Relaxed surfaces of Mg3Ga3N5 (R3m)

Miller indices refer to the conventional cell with roughly a = 3.3 Å, c = 41.6 Å. A slab's termination, or an adsorbate's site, needn't be the most stable one. Unless it was free, the lattice is the bulk crystal's, which may come from another functional.

A (0001) slab (3 Ga, 3 Mg and 5 N atoms), relaxed in r2SCAN with the first 4 atoms held:
11
Lattice="3.3153 0 0 -1.6577 2.8712 0 0 0 25.9701" pbc="T T F"
N 0 0 10.679
Mg 0 1.914 11.695
N 0 1.914 13.771
Ga 0 0 14.27
Ga 0 0 7.328
N 1.658 0.957 7.539
Mg 1.658 0.957 9.764
N 0 0 16.243
Ga 0 1.914 16.836
N 0 1.914 18.769
Mg 0 0 19.101

A (11-20) slab (21 Ga, 21 Mg and 35 N atoms), relaxed in r2SCAN:
77
Lattice="5.7423 0 0 1.9141 13.6244 0 0 0 24.266" pbc="T T F"
Mg 5.593 8.257 6.789
N 1.893 8.063 6.924
N 5.752 10.441 7.104
N 5.753 5.539 7.185
Mg 5.944 12.502 7.246
Mg 1.67 0.973 7.281
N 1.877 2.958 7.332
Ga 1.742 6.21 7.325
Ga 1.79 9.954 7.339
N 1.909 13.499 7.328
Ga 5.956 3.679 7.565
N 4.854 8.047 8.626
Mg 2.913 8.084 8.725
Mg 4.766 0.959 8.79
Ga 2.86 3.548 8.835
N 2.881 5.634 8.795
Ga 4.802 6.087 8.757
Ga 4.845 10.059 8.767
N 2.914 10.431 8.815
Mg 2.885 12.553 8.831
N 4.787 13.519 8.771
N 4.744 3.051 8.908
N 1.945 8.043 10.424
Mg 5.734 8.074 10.402
Mg 1.899 0.971 10.465
N 1.905 3.072 10.515
Ga 5.741 3.564 10.532
N 5.741 5.611 10.47
Ga 1.92 6.061 10.478
Ga 1.931 10.035 10.493
N 5.761 10.485 10.466
Mg 5.762 12.609 10.473
N 1.922 13.565 10.504
Mg 4.793 0.96 12.133
N 4.768 3.052 12.133
Ga 2.866 3.559 12.133
N 2.887 5.607 12.133
Ga 4.807 6.074 12.133
Mg 2.881 8.059 12.133
N 4.823 8.054 12.133
Ga 4.813 10.047 12.133
N 2.895 10.495 12.133
Mg 2.879 12.617 12.133
N 4.793 13.574 12.133
Ga 5.741 3.564 13.734
Mg 1.899 0.971 13.801
N 1.905 3.072 13.751
N 5.741 5.611 13.796
Ga 1.92 6.061 13.788
N 1.945 8.043 13.842
Ga 1.931 10.035 13.773
N 5.761 10.485 13.8
Mg 5.762 12.609 13.793
N 1.922 13.565 13.762
Mg 5.734 8.074 13.864
N 4.744 3.051 15.358
Ga 2.86 3.548 15.431
Mg 2.885 12.553 15.435
Mg 4.766 0.959 15.476
N 2.881 5.634 15.471
Ga 4.802 6.087 15.509
Mg 2.913 8.084 15.541
Ga 4.845 10.059 15.499
N 2.914 10.431 15.451
N 4.787 13.519 15.495
N 4.854 8.047 15.64
Ga 5.956 3.679 16.701
N 1.877 2.958 16.934
Ga 1.742 6.21 16.941
Ga 1.79 9.954 16.927
N 1.909 13.499 16.938
Mg 1.67 0.973 16.985
Mg 5.944 12.502 17.02
N 5.753 5.539 17.081
N 5.752 10.441 17.162
N 1.893 8.063 17.342
Mg 5.593 8.257 17.477

A (0001) slab (3 Ga, 3 Mg and 5 N atoms), relaxed in r2SCAN with the first 4 atoms held:
11
Lattice="3.3153 0 0 -1.6577 2.8712 0 0 0 25.8384" pbc="T T F"
N 1.658 0.957 11.214
Ga 0 1.914 11.714
N 0 1.914 13.741
Ga 1.658 0.957 14.22
Mg 0 0 7.176
N 0 1.914 8.066
Mg 1.658 0.957 9.185
N 1.658 0.957 16.167
Mg 0 1.914 16.525
Ga 1.658 0.957 18.663
N 0 1.914 18.737

A (10-11) slab (12 Ga, 12 Mg and 20 N atoms), relaxed in r2SCAN with the first 22 atoms held:
44
Lattice="3.3153 0 0 -1.6577 13.658 0 0 0 24.683" pbc="T T F"
Mg 1.658 12.784 10.024
N 1.658 10.683 10.172
Mg 1.658 8.264 10.342
N 1.658 5.758 10.518
Ga 1.658 3.736 10.66
N 1.658 0.153 10.911
Ga 0 10.301 11.158
N 0 8.289 11.299
Ga 0 6.303 11.439
N 0 3.304 11.649
Mg 0 1.234 11.795
Mg 0 12.985 12.888
N 0 10.884 13.036
Mg 0 8.465 13.206
N 0 5.959 13.382
Ga 0 3.937 13.524
N 0 0.354 13.775
Ga 1.658 10.502 14.022
N 1.658 8.49 14.163
Ga 1.658 6.504 14.303
N 1.658 3.505 14.514
Mg 1.658 1.435 14.659
Mg 0 8.366 7.268
N 0 10.468 7.337
Mg 0 12.496 7.291
N 0 5.533 7.763
N 1.658 13.484 8.068
Ga 0 3.757 8.195
N 1.658 8.108 8.284
Ga 1.658 10.213 8.271
Ga 1.658 6.194 8.48
Mg 1.658 0.955 8.837
N 1.658 3.011 8.819
N 1.658 11.072 16.018
Mg 1.658 13.274 15.954
N 1.658 6.207 16.196
Mg 1.658 8.331 16.195
Ga 1.658 4.176 16.302
N 1.658 0.87 16.665
Ga 0 10.328 16.771
Ga 0 6.31 17.165
N 0 8.513 17.235
N 0 4.121 17.298
Mg 0 1.945 17.362
